Relaxed surfaces of YTi4N5 (R-3m)

Miller indices refer to the conventional cell with roughly a = 3.1 Å, c = 37.8 Å. A slab's termination, or an adsorbate's site, needn't be the most stable one. Unless it was free, the lattice is the bulk crystal's, which may come from another functional.

A (1 0 -1 10) slab (25 N, 20 Ti and 5 Y atoms), relaxed in r2SCAN:
50
Lattice="3.0708 0 0 0 15.4326 0 0 0 24.3325" pbc="T T F"
Y 1.535 4.636 7.525
N 0 6.533 7.586
N 0 2.883 7.756
N 0 9.517 7.807
Ti 1.535 8.019 7.855
N 0 12.484 7.921
N 0 15.402 7.905
Ti 1.535 1.445 8.027
Ti 1.535 11.006 8.044
Ti 1.535 13.952 8.087
N 1.535 8.008 9.821
N 1.535 4.473 9.91
Y 0 6.198 9.9
N 1.535 1.534 10.02
Ti 0 3.037 9.958
Ti 0 9.514 9.97
N 1.535 10.993 10.034
Ti 0 0.056 10.063
Ti 0 12.465 10.089
N 1.535 13.977 10.075
Ti 1.535 1.583 12.111
N 0 3.074 12.108
N 0 9.562 12.107
Ti 1.535 11.022 12.12
N 0 0.078 12.166
Ti 1.535 4.567 12.212
N 0 6.027 12.225
Y 1.535 7.795 12.166
N 0 12.515 12.225
Ti 1.535 14.006 12.222
Ti 0 3.125 14.244
Ti 0 0.101 14.269
N 1.535 1.612 14.257
N 1.535 4.597 14.299
N 1.535 14.056 14.312
Ti 0 6.076 14.362
Y 0 9.391 14.433
N 1.535 11.116 14.423
Ti 0 12.552 14.374
N 1.535 7.581 14.511
Ti 1.535 1.637 16.245
Ti 1.535 4.584 16.288
Ti 1.535 14.144 16.305
N 0 0.187 16.428
N 0 3.105 16.411
N 0 6.072 16.525
Ti 1.535 7.571 16.477
N 0 12.707 16.577
N 0 9.056 16.747
Y 1.535 10.953 16.808

A (10-17) slab (50 N, 40 Ti and 10 Y atoms), relaxed in r2SCAN with the first 38 atoms held:
100
Lattice="6.1416 0 0 -1.5354 14.0744 0 0 0 27.2349" pbc="T T F"
Ti 1.535 10.266 11.496
Ti 4.606 10.266 11.496
N 0 11.732 11.764
N 3.071 11.732 11.764
Ti 1.535 13.211 12.025
Ti 4.606 13.211 12.025
N 1.535 0.566 12.31
N 4.606 0.566 12.31
Y 0 2.345 12.424
Y 3.071 2.345 12.424
N 1.535 4.124 12.538
N 4.606 4.124 12.538
Ti 0 5.554 12.823
Ti 3.071 5.554 12.823
N 1.535 7.033 13.084
N 4.606 7.033 13.084
Ti 0 8.499 13.352
Ti 3.071 8.499 13.352
N 1.535 9.968 13.617
N 4.606 9.968 13.617
Ti 0 11.438 13.883
Ti 3.071 11.438 13.883
N 1.535 12.904 14.151
N 4.606 12.904 14.151
Ti 1.535 0.309 14.412
Ti 4.606 0.309 14.412
N 0 1.739 14.697
N 3.071 1.739 14.697
Y 1.535 3.518 14.811
Y 4.606 3.518 14.811
N 0 5.296 14.925
N 3.071 5.296 14.925
Ti 1.535 6.726 15.21
Ti 4.606 6.726 15.21
N 0 8.205 15.471
N 3.071 8.205 15.471
Ti 1.535 9.671 15.739
Ti 4.606 9.671 15.739
Y 0.001 0.574 7.102
N 1.454 2.02 7.693
N 4.689 2.02 7.691
Ti 3.071 3.296 8.176
Ti 0 3.392 8.242
N 1.545 4.808 8.363
N 4.596 4.807 8.366
Ti 0 6.245 8.797
Ti 3.069 6.205 8.785
N 1.534 7.694 8.887
N 4.608 7.69 8.886
Ti -0.008 9.122 9.299
Ti 3.079 9.108 9.296
N 1.535 10.583 9.371
N 4.606 10.551 9.364
N 4.607 13.46 9.408
Y 1.562 1.054 9.844
Y 4.58 1.053 9.844
Ti 0.012 11.975 9.754
Ti 3.058 11.971 9.753
N 1.536 13.39 9.885
N 0 2.93 10.138
N 3.071 2.912 10.104
Ti 1.547 4.405 10.485
Ti 4.594 4.403 10.483
N -0.001 5.874 10.741
N 3.071 5.87 10.739
Ti 1.541 7.331 11.015
Ti 4.6 7.33 11.022
N -0.001 8.797 11.265
N 3.071 8.8 11.267
N 0.001 11.14 15.97
N 3.07 11.137 15.967
Ti 1.542 12.607 16.213
Ti 4.601 12.606 16.22
N 0.001 14.063 16.494
N 3.07 14.066 16.496
Ti -0.012 1.457 16.75
Ti 3.083 1.46 16.752
N 1.536 2.932 17.097
N 4.606 2.95 17.131
N 4.606 6.547 17.35
Y -0.027 4.809 17.39
Y 3.097 4.809 17.391
Ti -0.012 7.962 17.48
Ti 3.084 7.966 17.482
N 1.535 6.477 17.827
N 1.536 9.386 17.87
N 4.606 9.354 17.863
Ti 0.008 10.815 17.936
Ti 3.063 10.829 17.939
N 1.534 12.246 18.349
N 4.608 12.243 18.348
Ti 0 13.691 18.438
Ti 3.073 13.732 18.45
N -0.01 1.054 18.872
N 3.081 1.056 18.868
Ti 1.536 2.471 18.993
Ti 4.606 2.566 19.059
N 0.082 3.842 19.542
N 2.988 3.843 19.544
Y 1.535 5.288 20.133

A (1 0 -1 10) slab (20 N, 16 Ti and 4 Y atoms), relaxed in RPBE:
40
Lattice="3.1037 0 0 0 15.5735 0 0 0 22.2165" pbc="T T F"
Y 1.552 4.679 7.557
N 0 6.567 7.612
N 0 2.889 7.734
N 0 9.576 7.842
Ti 1.552 8.071 7.908
N 0 12.559 7.913
N 0 15.525 7.878
Ti 1.552 1.453 8.015
Ti 1.552 11.058 8.087
Ti 1.552 14.043 8.08
N 1.552 4.517 9.903
N 1.552 8.059 9.877
N 1.552 1.534 9.961
Ti 0 3.084 10.031
Y 0 6.256 9.966
N 1.552 14.077 10.029
Ti 0 0.018 10.093
Ti 0 9.559 10.05
N 1.552 11.054 10.071
Ti 0 12.551 10.136
Ti 1.552 1.586 12.08
N 0 3.084 12.146
Ti 1.552 14.119 12.124
N 0 0.061 12.187
Ti 1.552 4.579 12.166
Ti 1.552 11.053 12.186
N 0 6.078 12.339
Y 1.552 7.881 12.251
N 0 9.62 12.313
N 0 12.603 12.256
Ti 0 0.095 14.136
Ti 0 3.079 14.13
Ti 0 12.684 14.202
N 1.552 1.578 14.304
Ti 0 6.067 14.309
N 1.552 14.186 14.339
N 1.552 4.561 14.375
N 1.552 11.248 14.482
N 1.552 7.571 14.604
Y 0 9.458 14.66

A (1 0 -1 10) slab with O added as an adsorbate (40 N, 1 O, 32 Ti and 8 Y atoms), relaxed in RPBE with the first 40 atoms held:
81
Lattice="6.2073 0 0 0 15.5735 0 0 0 22.2165" pbc="T T F"
Y 1.552 4.679 6.307
Y 4.656 4.679 6.307
N 0 6.567 6.362
N 3.104 6.567 6.362
N 0 2.889 6.484
N 3.104 2.889 6.484
N 0 9.576 6.592
N 3.104 9.576 6.592
N 0 15.525 6.628
N 3.104 15.525 6.628
Ti 1.552 8.071 6.658
Ti 4.656 8.071 6.658
N 0 12.559 6.663
N 3.104 12.559 6.663
Ti 1.552 1.453 6.765
Ti 4.656 1.453 6.765
Ti 1.552 11.058 6.837
Ti 4.656 11.058 6.837
Ti 1.552 14.043 6.83
Ti 4.656 14.043 6.83
N 1.552 8.059 8.627
N 4.656 8.059 8.627
N 1.552 1.534 8.711
N 4.656 1.534 8.711
N 1.552 4.517 8.653
N 4.656 4.517 8.653
Y 0 6.256 8.716
Y 3.104 6.256 8.716
Ti 0 0.018 8.843
Ti 3.104 0.018 8.843
Ti 0 3.084 8.781
Ti 3.104 3.084 8.781
Ti 0 9.559 8.8
Ti 3.104 9.559 8.8
N 1.552 11.054 8.821
N 4.656 11.054 8.821
N 1.552 14.077 8.779
N 4.656 14.077 8.779
Ti 0 12.551 8.886
Ti 3.104 12.551 8.886
Ti 1.552 1.582 10.832
Ti 4.656 1.583 10.832
N 3.105 0.06 10.937
N 6.206 0.06 10.937
N 0 3.073 10.893
N 3.104 3.073 10.893
Ti 1.552 4.568 10.908
Ti 4.656 4.564 10.91
Ti 1.552 14.125 10.871
Ti 4.656 14.125 10.874
Y 4.656 7.916 11.044
Ti 1.552 11.028 10.958
Ti 4.656 11.034 10.989
N 0.007 12.608 10.995
N 3.096 12.608 10.995
N 0.005 6.072 11.089
N 3.099 6.072 11.089
Y 1.552 7.919 11.079
N 0.006 9.637 11.054
N 3.098 9.637 11.054
Ti 3.105 0.085 12.886
Ti 6.206 0.085 12.886
Ti 0.003 3.049 12.876
Ti 3.101 3.049 12.876
Ti 0.005 12.665 12.942
Ti 3.099 12.665 12.942
N 1.552 1.565 13.048
N 4.656 1.563 13.052
N 1.552 4.515 13.095
N 4.656 4.521 13.102
Ti 3.116 6.045 13.064
Ti 6.195 6.045 13.064
N 4.656 11.3 13.057
N 1.552 14.19 13.068
N 4.656 14.181 13.079
N 4.656 7.407 13.268
N 1.552 11.27 13.266
N 1.552 7.481 13.403
Y 3.172 9.43 13.792
Y 6.139 9.43 13.792
O 4.656 9.505 15.228

A (1 0 -1 10) slab with O added as an adsorbate (40 N, 1 O, 32 Ti and 8 Y atoms), relaxed in RPBE with the first 40 atoms held:
81
Lattice="6.2073 0 0 0 15.5735 0 0 0 22.2165" pbc="T T F"
Y 1.552 4.679 6.307
Y 4.656 4.679 6.307
N 0 6.567 6.362
N 3.104 6.567 6.362
N 0 2.889 6.484
N 3.104 2.889 6.484
N 0 9.576 6.592
N 3.104 9.576 6.592
N 0 15.525 6.628
N 3.104 15.525 6.628
Ti 1.552 8.071 6.658
Ti 4.656 8.071 6.658
N 0 12.559 6.663
N 3.104 12.559 6.663
Ti 1.552 1.453 6.765
Ti 4.656 1.453 6.765
Ti 1.552 11.058 6.837
Ti 4.656 11.058 6.837
Ti 1.552 14.043 6.83
Ti 4.656 14.043 6.83
N 1.552 8.059 8.627
N 4.656 8.059 8.627
N 1.552 1.534 8.711
N 4.656 1.534 8.711
N 1.552 4.517 8.653
N 4.656 4.517 8.653
Y 0 6.256 8.716
Y 3.104 6.256 8.716
Ti 0 0.018 8.843
Ti 3.104 0.018 8.843
Ti 0 3.084 8.781
Ti 3.104 3.084 8.781
Ti 0 9.559 8.8
Ti 3.104 9.559 8.8
N 1.552 11.054 8.821
N 4.656 11.054 8.821
N 1.552 14.077 8.779
N 4.656 14.077 8.779
Ti 0 12.551 8.886
Ti 3.104 12.551 8.886
N 0 0.062 10.943
N 3.104 0.068 10.947
Ti 1.505 1.621 10.855
Ti 4.702 1.621 10.855
N 0 3.08 10.903
N 3.104 3.076 10.917
Ti 1.508 4.542 10.939
Ti 4.7 4.542 10.939
Ti 1.553 11.05 10.939
Ti 4.654 11.05 10.939
Ti 1.549 14.127 10.879
Ti 4.658 14.127 10.879
Y 1.551 7.875 11
Y 4.656 7.875 11
N 0 12.601 11.005
N 3.104 12.606 11.003
N 0 6.069 11.097
N 3.104 6.067 11.107
N 0 9.617 11.062
N 3.104 9.617 11.062
Ti 0 0.094 12.899
Ti 3.104 0.076 12.89
Ti 3.104 3.061 12.904
Ti 3.104 12.676 12.949
N 1.572 1.557 13.03
N 4.635 1.557 13.03
Ti 0 12.685 12.952
N 1.574 4.573 13.1
N 4.634 4.573 13.1
Ti 0 6.07 13.07
Ti 3.104 6.065 13.056
N 1.551 14.175 13.083
N 4.656 14.175 13.083
N 1.553 11.239 13.224
N 4.655 11.239 13.224
N 1.55 7.569 13.347
N 4.657 7.569 13.347
Y 0 9.457 13.413
Y 3.104 9.452 13.412
Ti 0 3.051 13.578
O 0 3.007 15.229

A (1 0 -1 10) slab (40 N, 32 Ti and 8 Y atoms), relaxed in RPBE with the first 40 atoms held:
80
Lattice="6.2073 0 0 0 15.5735 0 0 0 22.2165" pbc="T T F"
Y 1.552 4.679 6.307
Y 4.656 4.679 6.307
N 0 6.567 6.362
N 3.104 6.567 6.362
N 0 2.889 6.484
N 3.104 2.889 6.484
N 0 9.576 6.592
N 3.104 9.576 6.592
N 0 15.525 6.628
N 3.104 15.525 6.628
Ti 1.552 8.071 6.658
Ti 4.656 8.071 6.658
N 0 12.559 6.663
N 3.104 12.559 6.663
Ti 1.552 1.453 6.765
Ti 4.656 1.453 6.765
Ti 1.552 11.058 6.837
Ti 4.656 11.058 6.837
Ti 1.552 14.043 6.83
Ti 4.656 14.043 6.83
N 1.552 8.059 8.627
N 4.656 8.059 8.627
N 1.552 1.534 8.711
N 4.656 1.534 8.711
N 1.552 4.517 8.653
N 4.656 4.517 8.653
Y 0 6.256 8.716
Y 3.104 6.256 8.716
Ti 0 0.018 8.843
Ti 3.104 0.018 8.843
Ti 0 3.084 8.781
Ti 3.104 3.084 8.781
Ti 0 9.559 8.8
Ti 3.104 9.559 8.8
N 1.552 11.054 8.821
N 4.656 11.054 8.821
N 1.552 14.077 8.779
N 4.656 14.077 8.779
Ti 0 12.551 8.886
Ti 3.104 12.551 8.886
Ti 1.552 1.588 10.832
Ti 4.656 1.588 10.832
N 0 0.062 10.938
N 3.103 0.062 10.938
N 0 3.085 10.896
N 3.104 3.085 10.896
Ti 1.552 4.582 10.919
Ti 4.656 4.582 10.919
Ti 1.552 11.054 10.938
Ti 4.656 11.054 10.938
Ti 1.552 14.122 10.878
Ti 4.656 14.122 10.877
Y 1.552 7.88 10.999
Y 4.656 7.88 11
N 0 12.604 11.003
N 3.104 12.604 11.003
N 0 6.078 11.087
N 3.104 6.078 11.087
N 0 9.622 11.061
N 3.104 9.622 11.061
Ti 0 0.094 12.887
Ti 3.104 0.094 12.887
Ti 0 3.079 12.881
Ti 3.104 3.079 12.881
Ti 0 12.685 12.951
Ti 3.104 12.685 12.951
N 1.552 1.58 13.055
N 4.656 1.58 13.056
N 1.552 4.562 13.125
N 4.656 4.563 13.125
Ti 0 6.069 13.06
Ti 3.103 6.069 13.06
N 1.552 14.185 13.09
N 4.656 14.186 13.089
N 1.552 11.246 13.228
N 4.656 11.247 13.23
N 1.552 7.571 13.354
N 4.656 7.568 13.355
Y 0 9.46 13.408
Y 3.103 9.46 13.408
